Relaxed point defects in In3GaSb4 (I-42m)

Each is one defect in a periodic cell, named by the atoms that it adds and removes. Nearby atoms may have rearranged, and its site needn't be the most stable one. Unless it was free, the lattice is the bulk crystal's, which may come from another functional.

One interstitial P atom (Ga6In18PSb24, charge +1), loosely relaxed in HSE06:
49
Lattice="3.2096 -9.6289 -6.4066 3.2096 9.6289 -6.4066 9.6289 -3.2096 6.4066" pbc="T T T"
In 6.478 -3.266 -9.569
In 6.387 3.25 -9.575
In 9.431 -0.008 -9.43
Sb 8.007 -4.905 -7.881
Sb 4.948 -1.569 -7.935
Sb 11.308 -1.46 -7.949
Sb 4.832 4.895 -7.925
Sb 7.844 1.599 -7.832
In 3.251 -9.557 -6.359
In 9.688 -3.193 -6.404
In 3.225 3.202 -6.354
Ga 6.298 -6.222 -6.339
Ga 6.373 0.003 -6.323
Ga 6.345 6.345 -6.311
Sb 11.354 -4.895 -4.898
Sb 7.998 -1.527 -4.864
Sb 11.349 1.587 -4.888
Sb 4.776 -4.742 -4.809
Sb 14.384 -1.506 -4.85
Sb 4.877 1.526 -4.774
Sb 7.952 4.861 -4.781
Sb 4.86 7.962 -4.821
Sb 7.548 -7.742 -4.615
In 9.699 -6.511 -3.293
In 9.813 -0.108 -3.281
In 12.935 -3.278 -3.223
In 6.511 -3.215 -3.193
In 3.164 -0.015 -3.191
In 6.461 3.11 -3.064
Sb 11.21 -8.122 -1.584
Sb 8.152 -4.809 -1.595
Sb 4.613 -1.832 -1.596
Sb 11.3 -1.723 -1.57
Sb 8.463 1.676 -1.566
Sb 11.242 4.963 -1.647
Sb 1.784 1.688 -1.442
Ga 9.704 -3.25 -0.139
Ga 9.828 3.388 -0.051
Ga 9.67 -9.586 0.004
In 6.422 -6.377 0.015
In 12.781 -6.355 -0.032
In 5.531 0.115 0.082
P 7.844 0.734 0.698
Sb 11.132 -4.716 1.528
Sb 8.37 -1.625 1.471
Sb 11.208 1.707 1.537
In 6.4 -3.022 3.093
In 9.627 -6.373 3.222
In 9.807 -0.004 3.289

One interstitial P atom (Ga6In18PSb24, atomic moments summing to 0.5 μB), loosely relaxed in HSE06:
49
Lattice="3.2096 -9.6289 -6.4066 3.2096 9.6289 -6.4066 9.6289 -3.2096 6.4066" pbc="T T T"
In 6.407 0.047 -12.733
In 6.389 -3.174 -9.569
In 6.272 3.199 -9.5
P 6.764 0.904 -8.567
Sb 11.432 -1.707 -7.968
Sb 7.907 -4.889 -7.95
Sb 4.667 -1.708 -7.912
Sb 4.928 4.936 -7.829
Sb 9.002 1.275 -7.7
Ga 6.048 0.049 -6.489
Ga 6.385 -6.428 -6.382
In 9.554 -3.17 -6.441
Ga 12.774 -0.023 -6.439
Sb 8.091 -7.914 -4.972
Sb 7.873 -1.382 -5.019
Sb 11.252 -4.83 -4.892
Sb 14.298 -1.491 -4.876
Sb 4.769 1.607 -4.8
Sb 11.409 1.59 -4.812
Sb 7.959 4.948 -4.786
Sb 4.888 8.003 -4.796
Sb 4.866 -4.975 -4.741
In 6.833 -9.82 -3.404
In 6.441 -3.127 -3.287
In 9.623 0.035 -3.297
In 9.652 -6.394 -3.194
In 12.826 -3.223 -3.21
In 6.409 3.222 -3.18
In 3.174 0.006 -3.147
Sb 11.104 -8.145 -1.552
Sb 8.172 -4.61 -1.604
Sb 4.767 -1.666 -1.552
Sb 11.184 -1.612 -1.605
Sb 8.149 1.7 -1.597
Sb 1.637 1.678 -1.517
Sb 11.259 4.697 -1.479
In 6.507 -0.001 -0.079
Ga 9.714 -3.145 -0.016
In 12.778 0.066 0.013
Ga 9.602 3.248 0.017
In 12.742 -6.585 0.104
Ga 3.244 -3.131 0.072
In 6.645 -6.141 0.18
Sb 8.139 -1.67 1.526
Sb 11.175 -4.738 1.558
Sb 11.126 1.726 1.568
In 6.597 -3.294 3.227
In 9.626 0.014 3.215
In 9.735 -6.415 3.281

One interstitial P atom (Ga6In18PSb24, charge -1), relaxed in HSE06:
49
Lattice="3.2096 -9.6289 -6.4066 3.2096 9.6289 -6.4066 9.6289 -3.2096 6.4066" pbc="T T T"
In 6.368 0.071 -12.699
In 6.381 -3.104 -9.556
In 6.376 3.091 -9.417
P 6.862 0.809 -8.511
Sb 7.903 -4.875 -7.99
Sb 11.421 -1.702 -8.042
Sb 4.575 -1.761 -7.883
Sb 5 4.907 -7.802
Sb 9.053 0.986 -7.362
In 9.533 -3.127 -6.489
Ga 5.939 0.038 -6.518
Ga 6.394 -6.409 -6.405
Ga 12.714 -0.062 -6.428
Sb 7.846 -1.342 -5.061
Sb 8.142 -7.88 -5.034
Sb 11.242 -4.791 -4.928
Sb 11.379 1.653 -4.88
Sb 14.284 -1.46 -4.832
Sb 4.725 1.609 -4.795
Sb 7.988 4.96 -4.822
Sb 4.879 -5.008 -4.709
Sb 4.901 8.106 -4.737
In 9.646 0.058 -3.353
In 6.823 -9.605 -3.34
In 6.473 -3.101 -3.317
In 9.676 -6.37 -3.211
In 12.819 -3.226 -3.204
In 6.42 3.23 -3.222
In 3.17 -0.007 -3.12
In 12.98 3.126 -3.121
Sb 11.062 -8.187 -1.559
Sb 8.2 -4.575 -1.629
Sb 11.184 -1.586 -1.611
Sb 8.158 1.702 -1.627
Sb 4.768 -1.689 -1.543
Sb 1.624 1.677 -1.506
Sb 11.304 4.67 -1.484
In 6.529 -0.015 -0.113
In 6.539 -6.149 -0.042
Ga 9.739 -3.147 -0.019
In 12.768 0.098 0.013
Ga 9.587 3.27 -0.002
In 12.69 -6.673 0.143
Ga 3.212 -3.071 0.141
Sb 8.158 -1.673 1.515
Sb 11.177 -4.759 1.581
Sb 11.123 1.766 1.568
In 6.637 -3.325 3.22
In 9.637 0.026 3.208

One interstitial P atom (Ga6In18PSb24, charge -3), relaxed in HSE06:
49
Lattice="3.2096 -9.6289 -6.4066 3.2096 9.6289 -6.4066 9.6289 -3.2096 6.4066" pbc="T T T"
In 6.346 -3.249 -9.58
In 6.397 3.169 -9.568
Sb 11.755 -1.079 -8.471
Sb 7.895 -4.79 -7.86
Sb 4.876 -1.53 -7.865
Sb 7.922 1.478 -7.889
Sb 4.835 4.814 -7.889
In 9.924 -2.947 -6.69
Ga 5.976 -6.215 -6.574
In 9.61 3.158 -6.353
Ga 6.376 6.393 -6.365
Ga 6.415 -0.033 -6.296
In 3.275 -2.964 -6.007
Sb 7.527 -7.473 -4.973
Sb 11.202 -4.921 -4.865
Sb 7.991 -1.651 -4.871
Sb 14.367 -1.573 -4.865
Sb 4.788 7.951 -4.882
Sb 11.254 1.44 -4.8
Sb 4.847 1.502 -4.778
Sb 7.882 4.82 -4.818
Sb 4.862 -4.755 -4.659
P 10.03 -9.205 -3.733
In 6.34 -9.45 -3.403
In 12.858 -3.311 -3.247
In 9.994 -6.766 -3.067
In 9.535 -0.097 -3.112
In 12.758 3.129 -3.124
In 6.32 3.214 -3.076
In 6.624 -3.295 -3.022
In 3.267 0.014 -2.974
Sb 1.45 1.744 -1.736
Sb 8.26 -5.09 -1.594
Sb 11.197 -1.796 -1.563
Sb 11.065 4.728 -1.553
Sb 7.999 1.619 -1.458
Sb 4.835 -1.71 -1.392
Sb 11.745 -8.057 -1.195
Ga 9.804 -3.555 -0.093
Ga 9.835 -9.435 -0.003
Ga 9.554 3.204 0.04
In 12.764 -0.07 0.06
In 6.076 0.293 0.226
Sb 8.082 -1.999 0.907
Sb 11.063 1.62 1.557
Sb 11.144 -4.683 1.833
In 9.306 -0.259 2.786
In 6.596 -3.231 2.934
In 9.591 -3.2 6.325

One interstitial P atom (Ga6In18PSb24, charge -2, atomic moments summing to 0.5 μB), loosely relaxed in HSE06:
49
Lattice="3.2096 -9.6289 -6.4066 3.2096 9.6289 -6.4066 9.6289 -3.2096 6.4066" pbc="T T T"
In 6.367 -3.217 -9.634
In 6.387 3.181 -9.554
Sb 11.402 -1.408 -8.091
Sb 7.935 -4.808 -7.953
Sb 4.881 -1.56 -7.9
Sb 7.923 1.503 -7.901
Sb 4.851 4.852 -7.899
Ga 6.183 -6.213 -6.492
In 9.734 -3.092 -6.503
In 9.637 3.185 -6.397
Ga 6.413 6.407 -6.378
Ga 6.4 -0.024 -6.345
In 3.348 -3.158 -6.132
Sb 7.573 -7.875 -5.137
Sb 11.278 -4.895 -4.903
Sb 4.835 7.95 -4.883
Sb 7.968 -1.576 -4.843
Sb 14.359 -1.56 -4.842
Sb 4.846 1.51 -4.803
Sb 11.289 1.503 -4.82
Sb 7.936 4.847 -4.844
Sb 4.921 -4.831 -4.663
P 9.969 -9.18 -3.826
In 9.658 -6.682 -3.412
In 6.359 -9.552 -3.284
In 12.837 -3.266 -3.198
In 9.605 -0.029 -3.154
In 6.38 3.204 -3.157
In 12.825 3.189 -3.165
In 6.533 -3.222 -3.043
In 3.195 0.069 -3.021
Sb 8.208 -4.962 -1.625
Sb 1.503 1.821 -1.625
Sb 11.149 4.758 -1.55
Sb 11.161 -1.754 -1.537
Sb 8.078 1.666 -1.52
Sb 4.786 -1.661 -1.449
Sb 11.313 -7.904 -1.301
Ga 9.789 -3.522 -0.054
In 12.838 -12.799 -0.028
Ga 9.712 -9.544 0.004
In 12.788 -0.048 0.042
Ga 9.635 3.22 -0.004
In 6.437 0.029 0.127
Sb 8.231 -1.984 1.279
Sb 11.093 1.638 1.549
Sb 11.277 -4.772 1.706
In 6.491 -3.198 3.1
In 9.311 0.039 3.065
